Relaxed structures from a DFT study of a 4-layer stack of InSe in AbbA BccB CbbC AccA stacking; sites lettered from the bottom, anions in capitals

They can include metastable forms, forms that only their symmetry keeps from distorting, and reference structures, such as a clean host or a free molecule. Many lattices were held, and may come from another functional.

A free-standing sheet (8 In and 8 Se atoms), relaxed in r2SCAN+rVV10:
16
Lattice="3.4685 -2.0026 0 3.4685 2.0026 0 0 0 45" pbc="T T F"
Se 0 0 7.105
In 2.312 0 8.385
In 2.312 0 11.172
Se 0 0 12.452
Se 2.312 0 15.573
In 4.625 0 16.852
In 4.625 0 19.64
Se 2.312 0 20.919
Se 4.625 0 24.081
In 2.312 0 25.36
In 2.312 0 28.148
Se 4.625 0 29.427
Se 0 0 32.548
In 4.625 0 33.828
In 4.625 0 36.615
Se 0 0 37.895

A free-standing sheet (8 In and 8 Se atoms), relaxed in rev-vdW-DF2:
16
Lattice="3.4942 -2.0174 0 3.4942 2.0174 0 0 0 46" pbc="T T F"
Se 0 0 7.648
In 2.329 0 8.947
In 2.329 0 11.751
Se 0 0 13.053
Se 2.329 0 16.058
In 4.659 0 17.357
In 4.659 0 20.163
Se 2.329 0 21.464
Se 4.659 0 24.536
In 2.329 0 25.837
In 2.329 0 28.643
Se 4.659 0 29.942
Se 0 0 32.947
In 4.659 0 34.249
In 4.659 0 37.053
Se 0 0 38.352

A free-standing sheet (8 In and 8 Se atoms), relaxed in optB86b-vdW:
16
Lattice="3.4831 -2.011 0 3.4831 2.011 0 0 0 46" pbc="T T F"
Se 0 0 7.633
In 2.322 0 8.937
In 2.322 0 11.735
Se 0 0 13.042
Se 2.322 0 16.053
In 4.644 0 17.358
In 4.644 0 20.157
Se 2.322 0 21.463
Se 4.644 0 24.537
In 2.322 0 25.843
In 2.322 0 28.642
Se 4.644 0 29.947
Se 0 0 32.958
In 4.644 0 34.265
In 4.644 0 37.063
Se 0 0 38.367

A free-standing sheet (8 In and 8 Se atoms), relaxed in LDA:
16
Lattice="3.422 -1.9757 0 3.422 1.9757 0 0 0 45" pbc="T T F"
Se 0 0 7.522
In 2.281 0 8.803
In 2.281 0 11.546
Se 0 0 12.833
Se 2.281 0 15.708
In 4.563 0 16.993
In 4.563 0 19.738
Se 2.281 0 21.024
Se 4.563 0 23.976
In 2.281 0 25.262
In 2.281 0 28.007
Se 4.563 0 29.292
Se 0 0 32.167
In 4.563 0 33.454
In 4.563 0 36.197
Se 0 0 37.478
